Relaxed crystal structures

Y3CdN (Pm-3m), relaxed in r2SCAN:
{"group": "Pm-3m", "cell": {"a": 4.824}, "sites": [["Y", "3c", 0, 0.5, 0.5], ["Cd", "1a", 0, 0, 0], ["N", "1b", 0.5, 0.5, 0.5]]}
